Relaxed structures: P63/mcm Ti5Si3(10-10) on I-43d Sc4C3(110)

2 cells of Ti5Si3(10-10) on 2 of Sc4C3(110), with [1-210] along [001]; the film is strained by −0.3% and −3.3% in the plane and +1.5% along its normal. The learned potential PET-MAD placed the film on the substrate, for up to three pairs of terminations. DFT then relaxed up to 6 Å on each side of the interface, with the rest of the substrate held and the rest of the film rigid, and the same atoms of each slab alone.

The interface (54 C, 72 Sc, 24 Si and 40 Ti atoms), relaxed in r2SCAN+rVV10:
190
Lattice="4.1534 5.8738 0 -8.3068 5.8738 0 0 0 48" pbc="T T F"
Sc -2.844 3.033 6.526
Sc -4.921 8.907 6.526
Sc -5.584 5.035 6.886
Sc 0.646 5.035 6.886
C -0.816 3.442 7.008
C -2.892 9.315 7.008
C -5.887 7.149 7.665
C 0.343 7.149 7.665
C -3.681 4.554 8.061
C 2.549 4.554 8.061
Sc -8.104 6.019 8.304
Sc -1.874 6.019 8.304
Sc 1.414 2.843 8.893
Sc -0.663 8.717 8.893
Sc -1.598 3.063 8.994
Sc -3.675 8.937 8.994
Sc -4.972 6.176 9.446
Sc 1.259 6.176 9.446
C -6.831 4.885 9.774
C -0.601 4.885 9.774
C -0.565 1.365 10.089
C -2.642 7.239 10.089
C -5.715 8.434 10.831
C 0.515 8.434 10.831
Sc -2.888 4.703 10.998
Sc -4.965 10.576 10.998
Sc -7.077 6.736 11.439
Sc -0.847 6.736 11.439
Sc 0.237 3.838 11.509
Sc -1.839 9.712 11.509
Sc -1.868 1.763 11.981
Sc -3.945 7.637 11.981
C -4.673 5.507 12.106
C 1.558 5.507 12.106
C -1.557 4.405 12.742
C -3.634 10.279 12.742
C 0.519 1.836 13.378
C -1.557 7.709 13.378
Sc -3.945 3.232 13.503
Sc 2.285 3.232 13.503
Sc -5.817 5.874 14.013
Sc -2.702 5.874 14.013
Sc 0.413 5.874 14.013
Sc 3.528 5.874 14.013
Sc -0.83 3.232 14.524
Sc -2.906 9.106 14.524
C -2.596 1.836 14.649
C -4.673 7.709 14.649
C -4.673 4.405 15.285
C 1.558 4.405 15.285
C -7.788 5.507 15.921
C -1.558 5.507 15.921
Sc 1.247 1.763 16.046
Sc -0.83 7.637 16.046
Sc -2.906 3.816 16.557
Sc -3.945 6.753 16.557
Sc 2.285 6.753 16.557
Sc -4.983 9.689 16.557
Sc -6.022 4.7 17.068
Sc 0.208 4.7 17.068
C -0.519 2.57 17.193
C -2.596 8.444 17.193
C -5.711 7.342 17.829
C 0.519 7.342 17.829
C -3.634 4.772 18.464
C 2.596 4.772 18.464
Sc 0.209 0.295 18.59
Sc -1.868 6.169 18.59
Sc -1.664 2.937 19.1
Sc 1.451 2.937 19.1
Sc -3.741 8.811 19.1
Sc -0.625 8.811 19.1
Sc -4.983 6.169 19.611
Sc 1.247 6.169 19.611
C -6.749 4.772 19.736
C -0.519 4.772 19.736
C -0.519 1.468 20.372
C -2.596 7.342 20.372
C -3.634 2.57 21.008
C -5.711 8.444 21.008
Sc -2.906 4.7 21.133
Sc 3.324 4.7 21.133
Sc 0.208 3.816 21.644
Sc -7.06 6.753 21.644
Sc -0.83 6.753 21.644
Sc -1.868 9.689 21.644
Sc -1.868 1.763 22.154
Sc -3.945 7.637 22.154
C -4.673 5.507 22.28
C 1.558 5.507 22.28
C -1.557 4.405 22.915
C -3.634 10.279 22.915
C 0.519 1.836 23.551
C -1.557 7.709 23.551
Sc -5.956 9.194 23.587
Sc -3.981 3.214 23.697
Sc -2.712 5.919 24.207
Sc 0.38 5.863 24.158
Sc 3.601 5.87 24.203
Sc -5.762 5.814 24.282
Sc -0.923 3.192 24.659
Sc -2.852 9.129 24.692
C 1.507 7.684 24.759
C -4.678 7.745 24.931
C 1.643 4.452 25.436
C -4.764 4.246 25.562
Sc 1.342 1.976 25.785
C -7.526 5.468 26.019
C -1.645 5.502 26.089
Sc -0.871 7.625 26.402
Sc -2.912 3.801 26.645
Sc 2.141 6.544 26.566
Sc -4.736 9.82 26.761
Sc -4.104 6.846 26.932
C -0.507 2.449 27.02
Sc 0.093 4.628 27.142
Sc -5.778 4.474 27.692
C -2.598 8.301 27.852
Sc -7.788 6.518 28.032
C 0.251 6.836 28.193
C 2.726 5.247 28.447
Sc -1.938 6.088 28.534
C -5.503 7.007 28.707
Sc -1.928 2.219 28.79
Sc 1.752 3.161 28.755
C -3.504 4.232 28.805
Ti -3.768 8.316 29.746
Ti -0.532 8.478 29.811
Ti 0.548 5.674 30.066
Ti 3.424 5.513 30.327
Ti -4.318 5.572 30.296
Ti -6.476 6.918 30.648
Ti -2.242 4.16 30.691
Ti -0.079 2.734 30.896
Si -2.404 10.249 30.868
Si -2.003 6.678 31.046
Si 2.276 3.519 31.237
Si 1.763 7.512 31.247
Si -4.543 7.459 32.331
Si -4.124 3.724 32.362
Si -0.447 4.612 32.502
Si -0.005 0.814 32.554
Ti -2.236 8.503 32.843
Ti 1.894 5.51 32.881
Ti -0.152 7.093 32.874
Ti -4.231 10.001 32.873
Ti -5.903 5.542 33.293
Ti -2.77 5.622 33.355
Ti 1.406 2.63 33.484
Ti -1.735 2.694 33.479
Ti -4.255 3.458 34.991
Si 2.56 4.215 35.026
Ti -0.183 4.8 35.042
Si 1.325 6.93 35.024
Si -1.625 7.177 35.013
Ti -4.333 7.692 34.989
Si -2.799 9.853 35.011
Ti -0.091 0.481 35.057
Ti -1.707 2.616 36.674
Ti 1.439 2.662 36.674
Ti -5.861 5.553 36.674
Ti -2.714 5.599 36.674
Ti 1.942 5.575 37.16
Ti -0.136 7.044 37.162
Ti -2.211 8.512 37.16
Ti -4.289 9.98 37.162
Si 0.095 0.759 37.584
Si -4.059 3.696 37.584
Si -0.363 4.516 37.584
Si -4.516 7.453 37.584
Si 2.178 3.709 38.961
Si -1.975 6.646 38.961
Si 1.706 7.44 38.959
Si -2.448 10.377 38.959
Ti -0.134 2.637 39.391
Ti -2.211 4.106 39.39
Ti -4.287 5.574 39.391
Ti -6.364 7.042 39.39
Ti 0.364 5.548 39.935
Ti 3.52 5.602 39.931
Ti -3.79 8.485 39.935
Ti -0.633 8.539 39.931
Ti -2.245 1.856 41.41
Ti 1.974 3.418 41.412
Ti -6.398 4.793 41.41
Ti -2.18 6.355 41.412
Si 0.475 1.297 41.56
Si -0.744 3.979 41.563
Si -3.678 4.234 41.56
Si -4.898 6.916 41.563

The strained slab of P63/mcm Ti5Si3(10-10) alone (24 Si and 40 Ti atoms), relaxed in r2SCAN+rVV10:
64
Lattice="4.1534 5.8738 0 -8.3068 5.8738 0 0 0 25.6" pbc="T T F"
Ti 0.302 5.5 7.143
Ti 3.561 5.682 7.143
Ti -3.853 8.435 7.143
Ti -0.59 8.62 7.143
Ti -0.145 2.654 7.521
Ti -2.22 4.122 7.538
Ti -4.298 5.59 7.524
Ti -6.376 7.059 7.538
Si 2.162 3.726 7.907
Si -1.99 6.663 7.903
Si 1.701 7.456 7.907
Si -2.454 10.393 7.902
Si 0.095 0.802 9.372
Si -4.057 3.737 9.373
Si -0.384 4.506 9.372
Si -4.539 7.444 9.372
Ti 1.932 5.591 9.731
Ti -0.145 7.059 9.724
Ti -2.221 8.528 9.73
Ti -4.298 9.996 9.723
Ti -1.724 2.629 10.281
Ti 1.435 2.678 10.281
Ti -5.878 5.565 10.278
Ti -2.718 5.616 10.279
Ti -0.106 0.509 11.9
Ti -4.259 3.446 11.9
Si 2.541 4.244 11.899
Ti -0.183 4.798 11.9
Si 1.323 6.938 11.9
Si -1.612 7.181 11.899
Ti -4.337 7.735 11.9
Si -2.83 9.875 11.9
Ti -1.717 2.631 13.553
Ti 1.429 2.678 13.553
Ti -5.871 5.568 13.553
Ti -2.724 5.615 13.553
Ti 1.932 5.59 14.039
Ti -0.146 7.059 14.041
Ti -2.221 8.527 14.039
Ti -4.3 9.996 14.041
Si 0.085 0.774 14.463
Si -4.069 3.711 14.463
Si -0.373 4.532 14.463
Si -4.526 7.469 14.463
Si 2.168 3.724 15.839
Si -1.985 6.661 15.839
Si 1.696 7.455 15.838
Si -2.458 10.392 15.838
Ti -0.144 2.652 16.27
Ti -2.221 4.121 16.269
Ti -4.297 5.589 16.27
Ti -6.374 7.058 16.269
Ti 0.353 5.563 16.814
Ti 3.51 5.617 16.81
Ti -3.8 8.5 16.814
Ti -0.643 8.554 16.81
Ti -2.255 1.871 18.288
Ti 1.964 3.433 18.291
Ti -6.408 4.808 18.288
Ti -2.19 6.37 18.291
Si 0.465 1.312 18.439
Si -0.754 3.995 18.442
Si -3.688 4.249 18.439
Si -4.908 6.932 18.442

The interface (54 C, 72 Sc, 24 Si and 40 Ti atoms), relaxed in r2SCAN+rVV10:
190
Lattice="4.1534 5.8738 0 -8.3068 5.8738 0 0 0 50.4" pbc="T T F"
Sc 1.478 2.599 7.399
Sc -0.599 8.473 7.399
Sc -4.032 6.428 7.694
Sc 2.198 6.428 7.694
C -0.371 1.999 8.126
C -2.448 7.873 8.126
C -5.685 7.377 8.798
C 0.545 7.377 8.798
C -3.569 4.795 9.212
C 2.661 4.795 9.212
Sc -7.935 6.173 9.453
Sc -1.705 6.173 9.453
Sc -1.645 2.975 9.691
Sc -3.722 8.849 9.691
Sc 1.463 3.024 10.098
Sc -0.614 8.898 10.098
Sc -4.977 6.101 10.496
Sc 1.253 6.101 10.496
C -0.537 4.737 10.718
C -2.614 10.611 10.718
C -0.528 1.443 11.238
C -2.604 7.316 11.238
C -3.681 2.607 11.955
Sc -2.845 4.689 11.993
C -5.758 8.481 11.955
Sc -4.922 10.563 11.993
Sc -7.071 6.737 12.512
Sc -0.841 6.737 12.512
Sc 0.209 3.796 12.554
Sc -1.867 9.669 12.554
Sc -1.868 1.763 13.016
Sc -3.945 7.637 13.016
C -4.673 5.507 13.142
C 1.558 5.507 13.142
C -1.557 4.405 13.777
C -3.634 10.279 13.777
C 0.519 1.836 14.413
C -1.557 7.709 14.413
Sc -3.945 3.232 14.538
Sc 2.285 3.232 14.538
Sc -5.817 5.874 15.049
Sc -2.702 5.874 15.049
Sc 0.413 5.874 15.049
Sc 3.528 5.874 15.049
Sc -0.83 3.232 15.56
Sc -2.906 9.106 15.56
C -2.596 1.836 15.685
C -4.673 7.709 15.685
C -4.673 4.405 16.321
C 1.558 4.405 16.321
C -7.788 5.507 16.957
C -1.558 5.507 16.957
Sc 1.247 1.763 17.082
Sc -0.83 7.637 17.082
Sc -2.906 3.816 17.592
Sc -3.945 6.753 17.592
Sc 2.285 6.753 17.592
Sc -4.983 9.689 17.592
Sc -6.022 4.7 18.103
Sc 0.208 4.7 18.103
C -0.519 2.57 18.228
C -2.596 8.444 18.228
C -5.711 7.342 18.864
C 0.519 7.342 18.864
C -3.634 4.772 19.5
C 2.596 4.772 19.5
Sc 0.209 0.295 19.625
Sc -1.868 6.169 19.625
Sc -1.664 2.937 20.136
Sc 1.451 2.937 20.136
Sc -3.741 8.811 20.136
Sc -0.625 8.811 20.136
Sc -4.983 6.169 20.647
Sc 1.247 6.169 20.647
C -6.749 4.772 20.772
C -0.519 4.772 20.772
C -0.519 1.468 21.408
C -2.596 7.342 21.408
C -3.634 2.57 22.044
C -5.711 8.444 22.044
Sc -2.906 4.7 22.169
Sc 3.324 4.7 22.169
Sc 0.208 3.816 22.679
Sc -7.06 6.753 22.679
Sc -0.83 6.753 22.679
Sc -1.868 9.689 22.679
Sc -1.868 1.763 23.19
Sc -3.945 7.637 23.19
C -4.673 5.507 23.315
C 1.558 5.507 23.315
C -1.557 4.405 23.951
C -3.634 10.279 23.951
C 0.519 1.836 24.587
C -1.557 7.709 24.587
Sc 2.265 3.233 24.713
Sc -3.947 3.231 24.783
Sc -2.662 5.848 25.105
Sc -5.819 5.853 25.198
Sc 0.414 5.861 25.201
Sc 3.498 5.86 25.253
Sc -0.874 3.242 25.743
Sc -2.969 9.088 25.749
C -4.709 7.683 25.829
C 1.537 7.686 25.839
C 1.628 4.448 26.469
C -4.646 4.468 26.671
C -1.524 5.534 26.947
Sc -0.84 7.664 27.225
Sc 1.211 1.752 27.283
C -3.793 11.421 27.299
Sc -3.77 6.626 27.456
Sc 2.318 6.858 27.781
Sc -5.034 9.636 27.931
C -0.586 2.787 28.098
Sc -2.604 3.969 28.098
Sc 0.248 4.945 28.142
Sc -6.149 4.794 28.312
C -2.722 8.464 28.293
C 0.496 7.17 29.062
C -6.168 7.231 29.45
C 2.127 4.752 29.698
Sc 0.471 2.921 29.946
Sc 4.127 5.841 29.855
Sc -0.656 8.745 29.902
Sc -3.953 7.308 29.951
C -3.167 4.908 30.197
Ti 1.295 6.368 30.857
Ti -1.748 6.222 31.398
Ti -5.667 9.439 31.436
Ti -6.325 6.536 31.629
Ti -2.232 3.521 31.66
Ti -2.704 9.354 31.669
Ti -4.335 4.934 31.983
Ti -0.251 1.876 32.327
Si 0.125 4.472 32.33
Si -0.323 8.194 32.39
Si -4.098 7.453 32.531
Si -4.285 11.173 32.51
Si -2.248 1.726 33.736
Si -6.239 4.666 33.807
Si -2.505 5.346 33.752
Si -6.54 8.311 33.75
Ti 1.984 5.055 34.079
Ti -0.213 6.363 34.199
Ti -2.216 7.911 34.214
Ti -4.295 9.354 34.277
Ti -3.906 3.511 34.706
Ti -0.68 3.489 34.699
Ti 0.318 0.641 34.79
Ti -4.796 6.419 34.818
Si 3.347 4.887 36.341
Si 0.503 5.05 36.319
Ti -2.263 5.597 36.328
Ti 1.931 7.267 36.34
Si -0.765 7.779 36.349
Ti -6.384 8.56 36.348
Si -3.665 8 36.372
Ti -2.2 10.186 36.358
Ti 0.357 0.533 37.999
Ti -3.796 3.47 37.999
Ti -0.65 3.517 37.998
Ti -4.803 6.454 37.998
Ti 1.929 4.961 38.486
Ti -0.146 6.43 38.484
Ti -2.225 7.898 38.486
Ti -4.3 9.367 38.484
Si -1.994 1.614 38.909
Si 1.702 2.434 38.909
Si -6.147 4.551 38.909
Si -2.451 5.371 38.909
Si 0.089 4.564 40.285
Si 3.77 5.358 40.283
Si -4.064 7.501 40.285
Si -0.383 8.295 40.283
Ti -0.146 2.023 40.715
Ti -2.223 3.492 40.715
Ti -4.3 4.96 40.715
Ti -6.376 6.429 40.715
Ti 2.428 3.465 41.259
Ti -1.725 6.402 41.259
Ti 1.432 6.456 41.255
Ti -2.722 9.393 41.255
Ti -0.115 4.273 42.736
Ti 3.973 5.648 42.734
Ti -4.269 7.21 42.736
Ti -0.18 8.585 42.734
Si 1.32 1.897 42.887
Si -1.614 2.151 42.885
Si -2.833 4.834 42.887
Si -5.767 5.088 42.885

The interface (54 C, 72 Sc, 24 Si and 40 Ti atoms), relaxed in r2SCAN+rVV10:
190
Lattice="4.1534 5.8738 0 -8.3068 5.8738 0 0 0 50.4" pbc="T T F"
Sc -2.844 3.033 7.609
Sc -4.921 8.907 7.609
Sc -5.584 5.035 7.969
Sc 0.646 5.035 7.969
C -0.816 3.442 8.091
C -2.892 9.315 8.091
C -5.887 7.149 8.748
C 0.343 7.149 8.748
C -3.681 4.554 9.144
C 2.549 4.554 9.144
Sc -8.104 6.019 9.387
Sc -1.874 6.019 9.387
Sc 1.414 2.843 9.976
Sc -0.663 8.717 9.976
Sc -1.598 3.063 10.077
Sc -3.675 8.937 10.077
Sc -4.972 6.176 10.529
Sc 1.259 6.176 10.529
C -6.831 4.885 10.857
C -0.601 4.885 10.857
C -0.565 1.365 11.172
C -2.642 7.239 11.172
C -5.715 8.434 11.913
C 0.515 8.434 11.913
Sc -2.888 4.703 12.081
Sc -4.965 10.576 12.081
Sc -7.077 6.736 12.522
Sc -0.847 6.736 12.522
Sc 0.237 3.838 12.592
Sc -1.839 9.712 12.592
Sc -1.868 1.763 13.064
Sc -3.945 7.637 13.064
C -4.673 5.507 13.189
C 1.558 5.507 13.189
C -1.557 4.405 13.825
C -3.634 10.279 13.825
C 0.519 1.836 14.46
C -1.557 7.709 14.46
Sc -3.945 3.232 14.586
Sc 2.285 3.232 14.586
Sc -5.817 5.874 15.096
Sc -2.702 5.874 15.096
Sc 0.413 5.874 15.096
Sc 3.528 5.874 15.096
Sc -0.83 3.232 15.607
Sc -2.906 9.106 15.607
C -2.596 1.836 15.732
C -4.673 7.709 15.732
C -4.673 4.405 16.368
C 1.558 4.405 16.368
C -7.788 5.507 17.004
C -1.558 5.507 17.004
Sc 1.247 1.763 17.129
Sc -0.83 7.637 17.129
Sc -2.906 3.816 17.64
Sc -3.945 6.753 17.64
Sc 2.285 6.753 17.64
Sc -4.983 9.689 17.64
Sc -6.022 4.7 18.151
Sc 0.208 4.7 18.151
C -0.519 2.57 18.276
C -2.596 8.444 18.276
C -5.711 7.342 18.912
C 0.519 7.342 18.912
C -3.634 4.772 19.547
C 2.596 4.772 19.547
Sc 0.209 0.295 19.672
Sc -1.868 6.169 19.672
Sc -1.664 2.937 20.183
Sc 1.451 2.937 20.183
Sc -3.741 8.811 20.183
Sc -0.625 8.811 20.183
Sc -4.983 6.169 20.694
Sc 1.247 6.169 20.694
C -6.749 4.772 20.819
C -0.519 4.772 20.819
C -0.519 1.468 21.455
C -2.596 7.342 21.455
C -3.634 2.57 22.091
C -5.711 8.444 22.091
Sc -2.906 4.7 22.216
Sc 3.324 4.7 22.216
Sc 0.208 3.816 22.727
Sc -7.06 6.753 22.727
Sc -0.83 6.753 22.727
Sc -1.868 9.689 22.727
Sc -1.868 1.763 23.237
Sc -3.945 7.637 23.237
C -4.673 5.507 23.362
C 1.558 5.507 23.362
C -1.557 4.405 23.998
C -3.634 10.279 23.998
C 0.519 1.836 24.634
C -1.557 7.709 24.634
Sc -3.947 3.23 24.752
Sc 2.277 3.234 24.768
Sc 0.351 5.823 25.22
Sc 3.562 5.9 25.229
Sc -2.716 5.924 25.275
Sc -5.773 5.865 25.389
C 1.547 7.643 25.678
Sc -2.897 9.154 25.746
Sc -0.863 3.221 25.794
C -4.688 7.747 26.122
C 1.484 4.348 26.543
C -4.804 4.245 26.681
C -1.51 5.497 27.02
C -7.708 5.479 27.13
Sc 1.291 1.838 27.248
Sc -0.862 7.658 27.211
Sc 2.09 6.649 27.57
Sc -4.948 9.782 27.708
Sc -2.843 3.991 27.765
C -0.748 2.509 28.17
Sc -4.011 6.815 28.214
Sc 0.201 4.609 28.441
Sc -6.05 4.588 28.634
C 0.398 7.156 28.814
C -2.895 8.49 29.142
C -5.974 7.123 29.329
Sc 0.092 0.616 29.36
C 2.495 4.986 29.517
Sc -2.266 2.488 29.876
C -2.901 4.831 29.915
Sc -1.485 6.832 29.975
Sc -4.999 8.959 30.344
Si -4.483 4.82 31.31
Ti 1.801 5.688 31.363
Ti -6.184 6.738 31.482
Ti -2.293 9.028 31.625
Si -0.515 1.772 31.685
Si -3.865 11.018 31.744
Ti -2.027 4.491 31.751
Si 0.141 8.207 31.751
Ti 0.425 3.53 33.211
Ti -3.742 6.466 33.236
Ti -0.681 6.503 33.312
Ti -4.8 9.448 33.352
Ti -2.234 2.095 33.614
Ti -4.266 3.664 33.816
Ti -6.368 5.025 33.796
Ti -0.134 0.617 33.882
Si 1.684 5.465 34.117
Si -6.104 7.522 34.103
Si -2.424 8.388 34.166
Si -1.912 4.569 34.253
Si -0.444 2.576 35.548
Si -4.534 5.482 35.59
Si 0.105 7.593 35.566
Si -4.037 10.497 35.621
Ti 1.929 3.561 35.939
Ti -0.111 5.067 36.004
Ti -2.21 6.508 35.977
Ti -4.293 7.987 35.977
Ti -2.739 3.612 36.523
Ti 2.45 6.489 36.476
Ti -6.878 6.553 36.484
Ti -1.7 9.436 36.504
Ti -0.184 2.778 38.139
Si 1.338 4.929 38.138
Si -1.6 5.172 38.137
Ti -4.338 5.715 38.139
Ti -0.076 7.322 38.138
Si -2.815 7.866 38.138
Si -5.753 8.109 38.137
Ti -4.229 10.258 38.138
Ti -2.711 3.604 39.743
Ti -6.865 6.541 39.743
Ti 2.449 6.493 39.746
Ti -1.705 9.43 39.746
Ti 1.947 3.582 40.303
Ti -0.133 5.048 40.305
Ti -2.207 6.519 40.303
Ti -4.286 7.984 40.305
Si -0.372 2.505 40.659
Si -4.525 5.441 40.659
Si 0.112 7.593 40.658
Si -4.042 10.53 40.658
Si -1.978 4.645 42.149
Si -6.131 7.582 42.149
Si 1.711 5.453 42.154
Si -2.442 8.39 42.154
Ti -0.132 0.644 42.456
Ti -2.208 2.113 42.456
Ti -4.285 3.581 42.456
Ti -6.362 5.05 42.456
Ti 0.329 3.508 42.887
Ti -3.824 6.444 42.887
Ti -0.599 6.591 42.884
Ti -4.752 9.528 42.884

The strained slab of P63/mcm Ti5Si3(10-10) alone (24 Si and 40 Ti atoms), relaxed in r2SCAN+rVV10:
64
Lattice="4.1534 5.8738 0 -8.3068 5.8738 0 0 0 25.6" pbc="T T F"
Si -0.869 2.061 7.13
Si -5.023 5 7.13
Si 0.499 8.096 7.129
Si -3.654 11.034 7.13
Ti -2.257 4.419 7.289
Ti 1.887 5.738 7.289
Ti -6.41 7.357 7.289
Ti -2.267 8.676 7.289
Ti 0.31 3.59 8.786
Ti -3.844 6.527 8.786
Ti -0.679 6.568 8.786
Ti -4.832 9.505 8.786
Ti -0.185 0.674 9.272
Ti -2.262 2.142 9.333
Ti -4.338 3.611 9.271
Ti -6.415 5.079 9.333
Si -2.034 4.686 9.755
Si 1.665 5.472 9.755
Si -6.188 7.623 9.755
Si -2.488 8.409 9.755
Si -0.404 2.541 11.124
Si -4.557 5.478 11.123
Si 0.033 7.617 11.123
Si -4.12 10.554 11.124
Ti -0.185 5.08 11.544
Ti -4.338 8.016 11.544
Ti 1.892 3.611 11.553
Ti -2.262 6.548 11.553
Ti -2.765 3.624 12.056
Ti 2.395 6.535 12.057
Ti -6.918 6.561 12.056
Ti -1.758 9.472 12.057
Ti -0.239 2.807 13.693
Si 1.283 4.958 13.693
Si -1.655 5.201 13.692
Ti -4.392 5.744 13.693
Ti -0.13 7.35 13.693
Si -2.87 7.895 13.693
Si -5.808 8.138 13.692
Ti -4.284 10.287 13.693
Ti -2.766 3.633 15.298
Ti 2.394 6.522 15.301
Ti -6.92 6.57 15.298
Ti -1.76 9.459 15.301
Ti 1.892 3.611 15.858
Ti -0.188 5.076 15.86
Ti -2.262 6.548 15.858
Ti -4.341 8.013 15.86
Si -0.427 2.533 16.214
Si -4.58 5.47 16.214
Si 0.057 7.622 16.213
Si -4.097 10.559 16.213
Si -2.033 4.674 17.704
Si 1.656 5.482 17.709
Si -6.186 7.611 17.704
Si -2.497 8.419 17.709
Ti -0.187 0.672 18.011
Ti -2.263 2.142 18.011
Ti -4.34 3.609 18.011
Ti -6.417 5.079 18.011
Ti 0.275 3.536 18.442
Ti -3.879 6.473 18.442
Ti -0.654 6.62 18.439
Ti -4.807 9.556 18.439
